Relaxed structures from a DFT study of the reaction O-H* + HfCl4 → O-HfCl3* + HCl (first ligand exchange) on hydroxylated bixbyite In2O3(111), with 3.4 bridging OH per nm²

They can include metastable forms and reference structures, such as a clean host or a free molecule. Learned potentials proposed many of the starting structures, and made any amorphous part.

A slab (H12In48O78), relaxed in r2SCAN+rVV10 with the first 49 atoms held:
138
Lattice="14.3236 0 0 -7.1618 12.4046 0 0 0 27.5" pbc="T T F"
H 4.276 0.312 6.001
H 11.913 3.546 6
H 5.291 8.563 6
H 0.086 6.326 6.257
H -1.729 9.163 6.256
H 1.632 9.319 6.257
O 4.125 0.157 6.938
O 12.12 3.493 6.937
O 5.232 8.755 6.94
O -0.043 6.332 7.211
O 1.694 9.202 7.21
O -1.659 9.272 7.21
O 3.449 5.996 7.621
O -3.697 6.417 7.621
O 0.241 12.394 7.621
O 8.838 3.029 7.812
O 5.363 3.233 7.812
O 7.277 6.14 7.812
O 10.528 0.131 7.859
O 2.008 3.218 7.858
O 8.942 9.053 7.859
In -1.904 5.331 8.169
In 3.492 8.091 8.17
In -1.595 11.385 8.169
In 3.666 1.933 8.328
In 7.031 1.986 8.265
In 10.812 2.209 8.328
In 9.084 5.096 8.264
In 5.364 5.319 8.264
In 7 8.26 8.328
In -0.003 8.269 8.389
In 1.7 5.216 8.525
In -3.497 8.32 8.525
In 1.79 11.269 8.525
In 0.347 2.245 8.673
In -5.394 10.978 8.673
In 5.04 11.583 8.672
O 1.87 0.644 8.817
O 12.826 1.298 8.816
O 6.782 10.46 8.818
O -0.257 4.351 9.133
O 3.517 10.007 9.134
O -3.268 10.448 9.133
O 5.279 0.783 9.196
O 11.002 4.181 9.196
O 5.197 7.437 9.195
O -1.653 7.294 9.305
O 1.667 7.327 9.305
O -0.021 10.185 9.306
O 7.313 2.245 10.328
O 5.448 4.945 10.328
O 8.719 5.211 10.327
O 10.551 1.843 10.524
O 3.478 2.342 10.525
O 7.447 8.216 10.526
O 1.941 4.881 10.689
O -3.907 8.279 10.69
O 1.957 11.646 10.689
O 0.29 2.019 10.848
O -5.56 11.137 10.847
O 5.261 11.647 10.847
In 2.056 0.872 11.168
In 5.415 1.281 11.206
In 12.537 1.345 11.168
In 10.503 4.05 11.207
In 5.562 7.072 11.206
In 6.886 10.184 11.168
In 0.001 4.138 11.313
In -3.58 10.332 11.312
In 3.572 10.337 11.314
In 7.16 4.135 11.365
In 8.76 1.199 11.46
In 3.818 4.217 11.461
In 1.786 6.926 11.453
In 8.902 6.986 11.461
In -2.059 7.391 11.454
In 0.265 10.488 11.457
O -0.294 6.25 11.774
O 1.89 9.025 11.774
O -1.607 9.529 11.777
O -1.933 3.387 11.948
O 5.191 9.038 11.947
O -3.267 12.383 11.947
O 6.873 0.046 12.132
O 10.843 5.931 12.133
O 3.764 6.424 12.132
O 5.6 3.04 12.375
O 8.887 3.33 12.375
O 6.994 6.034 12.374
O 12.647 0.938 13.312
O 1.65 0.979 13.313
O 7.181 10.482 13.312
O 9.13 0.846 13.461
O 0.267 3.944 13.49
O 3.325 4.071 13.462
O 9.022 7.484 13.463
O -3.884 10.2 13.492
O 3.605 10.663 13.489
O 1.488 6.98 13.806
O -1.863 7.621 13.807
O 0.367 10.204 13.805
In -0.347 6.03 13.954
In 2.107 9.088 13.953
In -1.772 9.686 13.956
In -1.694 3.053 14.111
In 5.359 9.411 14.109
In -3.674 12.342 14.109
In 7.159 12.403 14.212
In 7.33 0.001 14.326
In 3.498 6.052 14.325
In 10.652 6.346 14.328
In 8.962 2.951 14.447
In 5.236 3.164 14.448
In 7.284 6.285 14.447
In 10.835 0.176 14.459
In 1.895 2.93 14.463
In 8.748 9.295 14.463
O -2.006 5.054 14.776
O 3.783 8.142 14.775
O -1.785 11.609 14.775
O 7.052 2.118 14.887
O 8.959 5.047 14.886
O 5.468 5.235 14.887
O 3.678 1.837 15.039
O 10.892 2.267 15.039
O 6.909 8.298 15.038
O 0.028 1.939 15.402
O -5.505 11.407 15.406
O 5.461 11.461 15.402
O 2.177 4.779 15.7
O -4.113 8.126 15.698
O 1.927 11.898 15.7
H -0.114 1.946 16.355
H 5.519 11.339 16.356
H -5.432 11.526 16.359
H 2.374 4.738 16.64
H -4.24 7.979 16.64
H 1.862 12.105 16.636

A slab (Cl4H12HfIn48O78), relaxed in r2SCAN+rVV10 with the first 49 atoms held:
143
Lattice="14.3236 0 0 -7.1618 12.4046 0 0 0 27.5" pbc="T T F"
H 4.276 0.312 6.001
H 11.913 3.546 6
H 5.291 8.563 6
H 0.086 6.326 6.257
H -1.729 9.163 6.256
H 1.632 9.319 6.257
O 4.125 0.157 6.938
O 12.12 3.493 6.937
O 5.232 8.755 6.94
O -0.043 6.332 7.211
O 1.694 9.202 7.21
O -1.659 9.272 7.21
O 3.449 5.996 7.621
O -3.697 6.417 7.621
O 0.241 12.394 7.621
O 8.838 3.029 7.812
O 5.363 3.233 7.812
O 7.277 6.14 7.812
O 10.528 0.131 7.859
O 2.008 3.218 7.858
O 8.942 9.053 7.859
In -1.904 5.331 8.169
In 3.492 8.091 8.17
In -1.595 11.385 8.169
In 3.666 1.933 8.328
In 7.031 1.986 8.265
In 10.812 2.209 8.328
In 9.084 5.096 8.264
In 5.364 5.319 8.264
In 7 8.26 8.328
In -0.003 8.269 8.389
In 1.7 5.216 8.525
In -3.497 8.32 8.525
In 1.79 11.269 8.525
In 0.347 2.245 8.673
In -5.394 10.978 8.673
In 5.04 11.583 8.672
O 1.87 0.644 8.817
O 12.826 1.298 8.816
O 6.782 10.46 8.818
O -0.257 4.351 9.133
O 3.517 10.007 9.134
O -3.268 10.448 9.133
O 5.279 0.783 9.196
O 11.002 4.181 9.196
O 5.197 7.437 9.195
O -1.653 7.294 9.305
O 1.667 7.327 9.305
O -0.021 10.185 9.306
O 7.341 2.218 10.337
O 5.464 4.939 10.313
O 8.73 5.182 10.337
O 3.471 2.348 10.513
O 7.457 8.202 10.519
O 10.54 1.836 10.565
O 1.944 4.887 10.675
O -3.905 8.26 10.684
O 1.96 11.651 10.724
O 0.285 2.022 10.845
O -5.559 11.14 10.83
O 5.252 11.653 10.861
In 2.055 0.87 11.149
In 5.411 1.289 11.2
In 12.539 1.345 11.151
In 10.499 4.034 11.204
In 5.573 7.067 11.206
In 6.891 10.178 11.155
In 7.157 4.113 11.348
In 0.016 4.155 11.289
In -3.584 10.324 11.303
In 3.562 10.306 11.327
In 3.82 4.225 11.441
In 1.795 6.938 11.457
In 8.906 6.971 11.462
In -2.055 7.387 11.452
In 0.27 10.49 11.487
In 8.764 1.173 11.564
O -0.29 6.252 11.769
O 1.876 9.025 11.803
O -1.604 9.531 11.768
O -1.918 3.386 11.935
O 5.201 9.042 11.933
O -3.272 12.385 11.929
O 10.854 5.904 12.134
O 3.773 6.404 12.092
O 6.891 0.095 12.161
O 5.582 3.051 12.354
O 8.892 3.269 12.391
O 7.006 6.009 12.368
O 1.613 0.985 13.287
O 7.22 10.469 13.264
O 12.622 0.994 13.352
O 3.315 4.08 13.445
O -3.911 10.162 13.441
O 0.317 3.973 13.455
O 9.038 7.441 13.465
O 3.566 10.64 13.501
O 9.116 0.832 13.71
O 1.508 6.975 13.774
O -1.854 7.611 13.786
O 0.354 10.281 13.788
In -1.567 3.103 14.049
In -0.32 6.062 13.959
In 2.074 9.069 14.04
In -1.791 9.671 13.955
In 5.394 9.391 14.114
In -3.745 12.329 14.083
In -7.14 12.369 14.21
In 3.513 6.058 14.311
In -3.653 6.332 14.324
In 7.152 0.036 14.353
In 10.958 0.109 14.426
In 5.157 3.193 14.427
In 7.279 6.281 14.449
In 8.764 9.27 14.448
In 1.898 2.94 14.471
In 8.809 2.978 14.453
O 3.846 8.1 14.653
O -1.908 11.59 14.714
O 6.942 2.154 14.84
O -1.964 5.048 14.775
O 8.957 5.027 14.903
O 5.472 5.235 14.87
O 3.639 1.828 15.015
O 6.952 8.283 15.023
O 10.897 2.464 15.063
O 5.61 11.343 15.298
O 0.005 1.965 15.386
O -5.468 11.401 15.38
O 2.174 4.787 15.67
O -4.066 8.111 15.663
H 10.973 2.528 16.024
H -0.103 1.968 16.344
H 5.48 11.195 16.252
H -5.403 11.515 16.335
O 3.231 12.366 16.401
H 2.276 4.818 16.626
H -4.105 8.029 16.62
Cl 1.482 9.075 16.652
Cl 0.203 12.123 16.956
Hf 2.464 11.195 17.6
Cl 4.518 9.952 17.959
Cl 2.315 12.155 19.738

A slab (Cl4H12HfIn48O78), relaxed in r2SCAN+rVV10 with the first 49 atoms held:
143
Lattice="14.3236 0 0 -7.1618 12.4046 0 0 0 27.5" pbc="T T F"
H 4.276 0.312 6.001
H 11.913 3.546 6
H 5.291 8.563 6
H 0.086 6.326 6.257
H -1.729 9.163 6.256
H 1.632 9.319 6.257
O 4.125 0.157 6.938
O 12.12 3.493 6.937
O 5.232 8.755 6.94
O -0.043 6.332 7.211
O 1.694 9.202 7.21
O -1.659 9.272 7.21
O 3.449 5.996 7.621
O -3.697 6.417 7.621
O 0.241 12.394 7.621
O 8.838 3.029 7.812
O 5.363 3.233 7.812
O 7.277 6.14 7.812
O 10.528 0.131 7.859
O 2.008 3.218 7.858
O 8.942 9.053 7.859
In -1.904 5.331 8.169
In 3.492 8.091 8.17
In -1.595 11.385 8.169
In 3.666 1.933 8.328
In 7.031 1.986 8.265
In 10.812 2.209 8.328
In 9.084 5.096 8.264
In 5.364 5.319 8.264
In 7 8.26 8.328
In -0.003 8.269 8.389
In 1.7 5.216 8.525
In -3.497 8.32 8.525
In 1.79 11.269 8.525
In 0.347 2.245 8.673
In -5.394 10.978 8.673
In 5.04 11.583 8.672
O 1.87 0.644 8.817
O 12.826 1.298 8.816
O 6.782 10.46 8.818
O -0.257 4.351 9.133
O 3.517 10.007 9.134
O -3.268 10.448 9.133
O 5.279 0.783 9.196
O 11.002 4.181 9.196
O 5.197 7.437 9.195
O -1.653 7.294 9.305
O 1.667 7.327 9.305
O -0.021 10.185 9.306
O 7.327 2.226 10.334
O 5.444 4.946 10.319
O 8.719 5.205 10.328
O 10.544 1.847 10.536
O 3.471 2.334 10.519
O 7.451 8.214 10.522
O 1.948 4.884 10.675
O -3.905 8.273 10.689
O 1.968 11.652 10.71
O 0.281 2.013 10.85
O -5.558 11.132 10.846
O 5.262 11.647 10.857
In 2.059 0.864 11.166
In 5.432 1.273 11.212
In 12.525 1.34 11.163
In 10.492 4.052 11.209
In 5.558 7.062 11.204
In 6.888 10.177 11.172
In 0.011 4.146 11.287
In 7.151 4.128 11.35
In -3.581 10.325 11.313
In 3.573 10.316 11.303
In 8.777 1.203 11.516
In 3.815 4.209 11.454
In 1.787 6.924 11.454
In 8.9 6.984 11.467
In -2.06 7.386 11.457
In 0.27 10.485 11.462
O -0.291 6.252 11.767
O 1.885 9.02 11.771
O -1.602 9.53 11.78
O -1.926 3.382 11.925
O 5.191 9.027 11.94
O -3.245 12.375 11.947
O 10.838 5.926 12.135
O 3.759 6.413 12.133
O 6.934 0.066 12.17
O 5.575 3.052 12.345
O 8.87 3.325 12.382
O 6.992 6.027 12.364
O 1.624 0.938 13.287
O 7.148 10.481 13.316
O 12.55 0.967 13.366
O 0.313 3.968 13.44
O 3.308 4.056 13.455
O 9.015 7.479 13.466
O -3.896 10.182 13.481
O 3.592 10.629 13.469
O 9.222 0.975 13.581
O 1.487 6.981 13.8
O -1.86 7.605 13.804
O 0.367 10.201 13.803
In -1.569 3.059 14.035
In -0.341 6.035 13.955
In 2.097 9.071 13.961
In -1.783 9.666 13.966
In 5.356 9.38 14.111
In -3.693 12.313 14.11
In 7.136 12.388 14.223
In 3.487 6.039 14.335
In 10.647 6.339 14.345
In 5.161 3.156 14.42
In 7.262 6.283 14.442
In 0.157 12.375 14.358
In 10.834 0.065 14.507
In 1.885 2.908 14.468
In 8.787 2.974 14.469
In 8.749 9.281 14.483
O -2.003 5.013 14.722
O 6.926 2.052 14.769
O 8.936 5.032 14.828
O 3.777 8.127 14.77
O -1.801 11.581 14.775
O 5.457 5.219 14.86
O 3.64 1.805 15.023
O 6.906 8.286 15.034
O 0.045 1.917 15.316
O 10.995 2.491 15.266
O -5.519 11.379 15.398
O 5.432 11.452 15.402
O 2.17 4.766 15.662
O -4.096 8.11 15.68
O 1.934 11.824 15.686
H -0.152 2.08 16.259
H -5.456 11.487 16.354
H 5.429 11.478 16.369
H 2.135 4.82 16.621
H -4.172 7.926 16.622
H 1.922 12.098 16.611
Hf 11.031 2.959 17.145
Cl 8.637 2.527 17.314
Cl -0.959 3.396 17.721
Cl 10.587 5.244 17.725
Cl 11.382 0.71 18.007

A slab (Cl4H12HfIn48O78), relaxed in r2SCAN+rVV10 with the first 49 atoms held:
143
Lattice="14.3236 0 0 -7.1618 12.4046 0 0 0 27.5" pbc="T T F"
H 4.276 0.312 6.001
H 11.913 3.546 6
H 5.291 8.563 6
H 0.086 6.326 6.257
H -1.729 9.163 6.256
H 1.632 9.319 6.257
O 4.125 0.157 6.938
O 12.12 3.493 6.937
O 5.232 8.755 6.94
O -0.043 6.332 7.211
O 1.694 9.202 7.21
O -1.659 9.272 7.21
O 3.449 5.996 7.622
O -3.696 6.416 7.621
O 0.241 12.394 7.621
O 8.838 3.029 7.812
O 5.363 3.233 7.812
O 7.277 6.14 7.812
O 10.528 0.13 7.859
O 2.008 3.218 7.858
O 8.942 9.052 7.859
In -1.904 5.331 8.169
In 3.492 8.091 8.17
In -1.595 11.385 8.169
In 3.666 1.933 8.328
In 7.031 1.986 8.265
In 10.812 2.209 8.328
In 9.084 5.096 8.264
In 5.364 5.319 8.264
In 7 8.26 8.328
In -0.003 8.269 8.389
In 1.7 5.216 8.525
In -3.497 8.32 8.525
In 1.79 11.269 8.525
In 0.347 2.245 8.673
In -5.394 10.978 8.673
In 5.04 11.583 8.672
O 1.87 0.644 8.817
O 12.826 1.298 8.816
O 6.782 10.46 8.818
O -0.257 4.351 9.133
O 3.517 10.007 9.134
O -3.268 10.448 9.133
O 5.279 0.783 9.196
O 11.002 4.181 9.196
O 5.198 7.437 9.195
O -1.653 7.294 9.305
O 1.667 7.327 9.305
O -0.021 10.185 9.306
O 7.26 2.272 10.348
O 8.696 5.205 10.335
O 5.425 4.945 10.354
O 10.553 1.841 10.521
O 7.453 8.194 10.523
O 3.48 2.367 10.574
O 1.954 4.881 10.725
O -3.91 8.265 10.675
O 1.946 11.656 10.676
O 0.299 2.031 10.837
O -5.554 11.11 10.824
O 5.269 11.656 10.835
In 2.059 0.837 11.107
In 6.885 10.175 11.148
In 5.396 1.322 11.226
In 12.54 1.345 11.172
In 10.496 4.041 11.205
In 5.586 7.066 11.209
In -0.003 4.143 11.301
In -3.573 10.311 11.293
In 3.574 10.349 11.295
In 7.133 4.145 11.419
In 1.785 6.944 11.449
In -2.058 7.389 11.441
In 0.254 10.506 11.442
In 8.745 1.208 11.454
In 8.907 6.971 11.464
In 3.813 4.231 11.583
O -0.276 6.256 11.77
O 1.886 9.031 11.766
O -1.601 9.516 11.76
O 5.188 9.037 11.909
O -3.263 12.359 11.905
O -1.923 3.389 11.951
O 6.861 0.07 12.116
O 10.87 5.919 12.109
O 3.764 6.418 12.138
O 8.878 3.299 12.345
O 5.519 3.098 12.486
O 6.964 6.022 12.455
O 1.594 0.876 13.204
O 12.662 0.952 13.314
O 7.196 10.493 13.263
O 9.142 0.835 13.45
O 9.07 7.485 13.443
O 3.625 10.723 13.422
O 0.306 3.941 13.494
O -3.868 10.158 13.462
O 3.296 4.187 13.723
O -1.858 7.617 13.79
O 0.348 10.228 13.753
In -0.35 6.053 13.931
O 1.475 7.01 13.877
In 2.104 9.195 13.943
In -1.758 9.671 13.947
In -1.691 3.044 14.114
In 5.39 9.462 14.074
In -3.675 12.251 14.057
In 1.873 2.734 14.234
In 7.136 12.362 14.214
In 7.325 0.009 14.311
In 3.518 6.226 14.295
In -3.632 6.339 14.317
In 8.985 2.923 14.428
In 10.839 0.174 14.464
In 7.411 6.322 14.527
In 8.77 9.287 14.461
In 5.221 3.141 14.629
O 9.058 5.004 14.745
O 3.782 8.268 14.66
O 7.077 2.103 14.816
O -1.959 5.044 14.765
O -1.78 11.587 14.76
O 3.611 1.745 14.872
O 10.908 2.25 15.038
O 6.936 8.338 14.95
O 5.487 5.43 15.117
O 0.096 1.916 15.369
O -5.492 11.391 15.369
O 5.461 11.434 15.389
O 1.934 11.809 15.634
O -4.106 8.098 15.692
H 0.06 1.925 16.332
H 5.511 11.215 16.328
H -5.396 11.495 16.322
O 3.191 5.799 16.423
H -4.335 7.894 16.606
H 1.88 11.842 16.594
H 2.592 6.402 16.876
Cl 5.134 3.258 17.171
Hf 5.137 5.818 17.22
Cl 7.591 6.021 17.32
Cl 4.909 8.196 17.542
Cl 4.564 5.42 19.488

A slab (Cl3H11HfIn48O78), relaxed in r2SCAN+rVV10 with the first 49 atoms held:
141
Lattice="14.3236 0 0 -7.1618 12.4046 0 0 0 27.5" pbc="T T F"
H 4.276 0.312 6.001
H 11.913 3.546 6
H 5.291 8.563 6
H 0.086 6.326 6.257
H -1.729 9.163 6.256
H 1.632 9.319 6.257
O 4.125 0.157 6.938
O 12.12 3.493 6.937
O 5.232 8.755 6.94
O -0.043 6.332 7.211
O 1.694 9.202 7.21
O -1.659 9.272 7.21
O 3.449 5.996 7.621
O -3.697 6.417 7.621
O 0.241 12.394 7.621
O 8.838 3.029 7.812
O 5.363 3.233 7.812
O 7.277 6.14 7.812
O 10.528 0.131 7.859
O 2.008 3.218 7.858
O 8.942 9.053 7.859
In -1.904 5.331 8.169
In 3.492 8.091 8.17
In -1.595 11.385 8.169
In 3.666 1.933 8.328
In 7.031 1.986 8.265
In 10.812 2.209 8.328
In 9.084 5.096 8.264
In 5.364 5.319 8.264
In 7 8.26 8.328
In -0.003 8.269 8.389
In 1.7 5.216 8.525
In -3.497 8.32 8.525
In 1.79 11.269 8.525
In 0.347 2.245 8.673
In -5.394 10.978 8.673
In 5.04 11.583 8.672
O 1.87 0.644 8.817
O 12.826 1.298 8.816
O 6.782 10.46 8.818
O -0.257 4.351 9.133
O 3.517 10.007 9.134
O -3.268 10.448 9.133
O 5.279 0.783 9.196
O 11.002 4.181 9.196
O 5.197 7.437 9.195
O -1.653 7.294 9.305
O 1.667 7.327 9.305
O -0.021 10.185 9.306
O 7.32 2.23 10.336
O 5.447 4.94 10.326
O 8.726 5.188 10.339
O 3.474 2.355 10.518
O 7.452 8.203 10.521
O 10.543 1.829 10.554
O 1.94 4.889 10.683
O -3.899 8.274 10.692
O 1.958 11.652 10.714
O 0.298 2.027 10.838
O -5.552 11.14 10.835
O 5.259 11.65 10.844
In 12.553 1.351 11.15
In 2.056 0.871 11.164
In 5.383 1.313 11.186
In 10.502 4.032 11.214
In 5.566 7.069 11.208
In 6.893 10.177 11.157
In 0.004 4.147 11.309
In -3.577 10.334 11.314
In 3.579 10.337 11.319
In 7.157 4.122 11.363
In 0.266 10.48 11.442
In 8.759 1.186 11.526
In 3.81 4.231 11.466
In 1.783 6.933 11.456
In 8.908 6.979 11.469
In -2.06 7.386 11.461
O -0.288 6.258 11.771
O 1.875 9.043 11.789
O -1.586 9.536 11.788
O -1.922 3.385 11.935
O 5.183 9.041 11.939
O -3.264 12.391 11.952
O 6.849 0.054 12.078
O 10.84 5.913 12.134
O 3.759 6.429 12.121
O 5.592 3.044 12.383
O 8.878 3.254 12.384
O 7 6.02 12.371
O 12.69 0.937 13.287
O 1.64 0.994 13.289
O 7.215 10.456 13.261
O 0.277 3.966 13.477
O 3.302 4.086 13.463
O 9.035 7.478 13.467
O -3.874 10.181 13.463
O 3.608 10.689 13.51
O 9.034 0.727 13.639
O 1.486 7.005 13.796
O -1.856 7.62 13.786
O 0.372 10.268 13.905
In -0.336 6.044 13.962
In 2.103 9.099 13.958
In -1.791 9.673 13.971
In -1.654 3.084 14.107
In 5.389 9.418 14.11
In -3.737 12.338 14.12
In 7.098 0.084 14.199
In -7.131 12.367 14.199
In 3.488 6.071 14.333
In 10.656 6.347 14.339
In 10.943 0.231 14.357
In 1.874 2.936 14.486
In 8.921 2.978 14.469
In 5.178 3.201 14.453
In 7.274 6.294 14.451
In 8.759 9.293 14.475
O 3.79 8.154 14.731
O -1.991 5.077 14.779
O -1.857 11.606 14.783
O 6.998 2.138 14.883
O 10.873 2.333 14.887
O 8.941 5.052 14.884
O 5.454 5.253 14.876
O 3.66 1.843 15.024
O 6.921 8.288 15.018
O -5.45 11.403 15.341
O 0.008 1.939 15.371
O 5.65 11.323 15.404
O 2.163 4.803 15.678
O -4.072 8.14 15.674
H -0.182 1.908 16.322
H -5.572 11.446 16.306
O 3.384 12.227 16.451
H 2.242 4.825 16.636
H -4.149 8.057 16.63
H 10.225 0.633 16.861
Hf 5.198 11.474 17.279
Cl 7.428 10.883 18.052
Cl 12.593 1.276 18.196
Cl 4.076 9.618 18.171

A slab (Cl3H11HfIn48O78), relaxed in r2SCAN+rVV10 with the first 49 atoms held:
141
Lattice="14.3236 0 0 -7.1618 12.4046 0 0 0 27.5" pbc="T T F"
H 4.276 0.312 6.001
H 11.913 3.546 6
H 5.291 8.563 6
H 0.086 6.326 6.257
H -1.729 9.163 6.256
H 1.632 9.319 6.257
O 4.125 0.157 6.938
O 12.12 3.493 6.937
O 5.232 8.755 6.94
O -0.043 6.332 7.211
O 1.694 9.202 7.21
O -1.659 9.272 7.21
O 3.449 5.996 7.621
O -3.697 6.417 7.621
O 0.241 12.394 7.621
O 8.838 3.029 7.812
O 5.363 3.233 7.812
O 7.277 6.14 7.812
O 10.528 0.131 7.859
O 2.008 3.218 7.858
O 8.942 9.053 7.859
In -1.904 5.331 8.169
In 3.492 8.091 8.17
In -1.595 11.385 8.169
In 3.666 1.933 8.328
In 7.031 1.986 8.265
In 10.812 2.209 8.328
In 9.084 5.096 8.264
In 5.364 5.319 8.264
In 7 8.26 8.328
In -0.003 8.269 8.389
In 1.7 5.216 8.525
In -3.497 8.32 8.525
In 1.79 11.269 8.525
In 0.347 2.245 8.673
In -5.394 10.978 8.673
In 5.04 11.583 8.672
O 1.87 0.644 8.817
O 12.826 1.298 8.816
O 6.782 10.46 8.818
O -0.257 4.351 9.133
O 3.517 10.007 9.134
O -3.268 10.448 9.133
O 5.279 0.783 9.196
O 11.002 4.181 9.196
O 5.197 7.437 9.195
O -1.653 7.294 9.305
O 1.667 7.327 9.305
O -0.021 10.185 9.306
O 7.315 2.237 10.329
O 5.451 4.936 10.322
O 8.727 5.189 10.338
O 3.467 2.35 10.519
O 7.458 8.205 10.519
O 10.545 1.829 10.559
O 1.937 4.895 10.682
O -3.897 8.273 10.692
O 1.957 11.652 10.712
O 0.3 2.029 10.841
O -5.552 11.138 10.836
O 5.261 11.653 10.844
In 12.56 1.349 11.144
In 2.049 0.868 11.171
In 5.378 1.311 11.185
In 10.502 4.028 11.213
In 5.568 7.067 11.204
In 6.897 10.182 11.154
In 0.011 4.157 11.307
In -3.577 10.332 11.312
In 3.574 10.331 11.322
In 7.153 4.125 11.36
In 8.744 1.188 11.505
In 3.806 4.228 11.455
In 1.792 6.953 11.468
In 8.911 6.976 11.463
In -2.054 7.386 11.461
In 0.276 10.47 11.462
O -0.276 6.266 11.783
O 1.892 9.047 11.827
O -1.596 9.538 11.783
O -1.913 3.381 11.927
O 5.199 9.046 11.917
O -3.272 12.389 11.953
O 6.841 0.057 12.074
O 10.854 5.904 12.131
O 3.761 6.407 12.1
O 5.59 3.042 12.378
O 8.87 3.261 12.375
O 7.001 6.023 12.371
O 12.692 0.928 13.298
O 1.621 0.967 13.305
O 7.224 10.461 13.278
O 0.285 3.969 13.48
O 3.299 4.066 13.454
O 9.053 7.466 13.458
O -3.887 10.187 13.475
O 3.627 10.712 13.494
O 9.009 0.753 13.618
O 1.497 7.03 13.832
O -1.858 7.626 13.784
O 0.361 10.284 13.853
In -0.317 6.066 13.976
In -1.785 9.676 13.967
In -1.637 3.109 14.088
In 2.129 9.137 14.057
In 5.422 9.385 14.078
In -3.746 12.332 14.113
In 7.089 0.072 14.201
In 7.168 12.352 14.245
In 10.906 0.268 14.277
In 3.496 6.049 14.313
In -3.656 6.338 14.333
In 5.17 3.185 14.448
In 1.87 2.924 14.484
In 8.89 2.986 14.458
In 7.274 6.279 14.453
In 8.772 9.27 14.472
O 3.869 8.097 14.62
O 10.873 2.395 14.829
O -1.968 5.092 14.79
O -1.872 11.602 14.791
O 6.984 2.126 14.88
O 8.944 5.051 14.892
O 5.462 5.228 14.873
O 3.648 1.829 15.03
O 6.954 8.273 15.025
O -0.011 1.918 15.375
O -5.486 11.393 15.404
O 5.616 11.195 15.461
O 2.17 4.782 15.674
O -4.063 8.127 15.682
H -0.192 1.835 16.326
H -5.481 11.51 16.362
O 10.573 0.34 16.465
H 10.783 1.286 16.536
H 2.254 4.808 16.631
H -4.162 8.013 16.632
Cl 2.506 10.021 16.663
Hf 4.682 11.258 17.121
Cl 13.134 0.593 18.183
Cl 5.428 9.518 18.54

A slab (Cl3H11HfIn48O78), relaxed in r2SCAN+rVV10 with the first 49 atoms held:
141
Lattice="14.3236 0 0 -7.1618 12.4046 0 0 0 27.5" pbc="T T F"
H 4.276 0.312 6.001
H 11.913 3.546 6
H 5.291 8.563 6
H 0.086 6.326 6.257
H -1.729 9.163 6.256
H 1.632 9.319 6.257
O 4.125 0.157 6.938
O 12.12 3.493 6.937
O 5.232 8.755 6.94
O -0.043 6.332 7.211
O 1.694 9.202 7.21
O -1.659 9.272 7.21
O 3.449 5.996 7.621
O -3.697 6.417 7.621
O 0.241 12.394 7.621
O 8.838 3.029 7.812
O 5.363 3.233 7.812
O 7.277 6.14 7.812
O 10.528 0.131 7.859
O 2.008 3.218 7.858
O 8.942 9.053 7.859
In -1.904 5.331 8.169
In 3.492 8.091 8.17
In -1.595 11.385 8.169
In 3.666 1.933 8.328
In 7.031 1.986 8.265
In 10.812 2.209 8.328
In 9.084 5.096 8.264
In 5.364 5.319 8.264
In 7 8.26 8.328
In -0.003 8.269 8.389
In 1.7 5.216 8.525
In -3.497 8.32 8.525
In 1.79 11.269 8.525
In 0.347 2.245 8.673
In -5.394 10.978 8.673
In 5.04 11.583 8.672
O 1.87 0.644 8.817
O 12.826 1.298 8.816
O 6.782 10.46 8.818
O -0.257 4.351 9.133
O 3.517 10.007 9.134
O -3.268 10.448 9.133
O 5.279 0.783 9.196
O 11.002 4.181 9.196
O 5.197 7.437 9.195
O -1.653 7.294 9.305
O 1.667 7.327 9.305
O -0.021 10.185 9.306
O 7.276 2.258 10.343
O 5.416 4.932 10.344
O 8.709 5.202 10.322
O 10.537 1.842 10.512
O 7.46 8.222 10.509
O 3.478 2.356 10.551
O 1.943 4.871 10.719
O -3.904 8.285 10.681
O 1.953 11.636 10.686
O -5.554 11.148 10.844
O 5.255 11.641 10.834
O 0.291 2.023 10.852
In 2.058 0.873 11.164
In 5.403 1.296 11.22
In 12.523 1.342 11.161
In 10.489 4.049 11.203
In 5.591 7.069 11.186
In 6.883 10.186 11.15
In -0.021 4.146 11.308
In -3.575 10.339 11.309
In 3.572 10.33 11.31
In 7.135 4.138 11.383
In 1.777 6.926 11.44
In 8.915 6.986 11.448
In 8.748 1.197 11.452
In -2.06 7.401 11.452
In 0.265 10.487 11.454
In 3.8 4.204 11.559
O -0.277 6.275 11.778
O 1.889 9.005 11.792
O -1.602 9.531 11.764
O -1.943 3.386 11.942
O 5.19 9.022 11.937
O -3.272 12.395 11.972
O 6.866 0.048 12.116
O 10.848 5.934 12.118
O 3.767 6.417 12.092
O 7.025 6.052 12.35
O 5.523 3.067 12.441
O 8.871 3.325 12.363
O 12.628 0.924 13.273
O 1.685 1.015 13.326
O 7.181 10.5 13.264
O 9.144 0.823 13.435
O 9.046 7.505 13.447
O 0.245 3.987 13.476
O -3.861 10.179 13.465
O 3.605 10.667 13.464
O 3.288 4.13 13.684
O -1.85 7.626 13.792
O 0.36 10.198 13.79
O 1.537 6.94 13.905
In -0.355 6.054 13.952
In 2.107 9.116 13.975
In -1.77 9.686 13.953
In -1.723 3.051 14.117
In 5.386 9.461 14.096
In -3.684 12.305 14.137
In 3.65 6.195 14.214
In 7.141 12.397 14.194
In -3.661 6.352 14.329
In 0.179 12.403 14.31
In 1.771 2.885 14.427
In 8.971 2.953 14.437
In 7.346 6.342 14.427
In 10.836 0.171 14.453
In 8.769 9.314 14.466
In 5.293 3.219 14.565
O 7.081 2.099 14.804
O -2.01 5.061 14.758
O 5.516 5.346 14.753
O 3.808 8.209 14.776
O -1.781 11.614 14.761
O 8.975 5.054 14.857
O 10.872 2.259 15.027
O 6.93 8.337 15.013
O 3.717 1.767 15.245
O -0.148 1.89 15.317
O -5.5 11.398 15.294
O 5.455 11.434 15.376
O -4.093 8.128 15.672
O 1.931 11.859 15.66
H -5.391 11.623 16.242
H -0.086 2.001 16.274
H 5.546 11.332 16.33
O 1.939 3.533 16.409
H -4.123 8.052 16.63
H 1.869 11.983 16.612
Cl 5.452 3.413 17.221
Hf 3.199 2.457 17.265
Cl 2.259 0.298 17.893
Cl 2.963 3.246 19.496
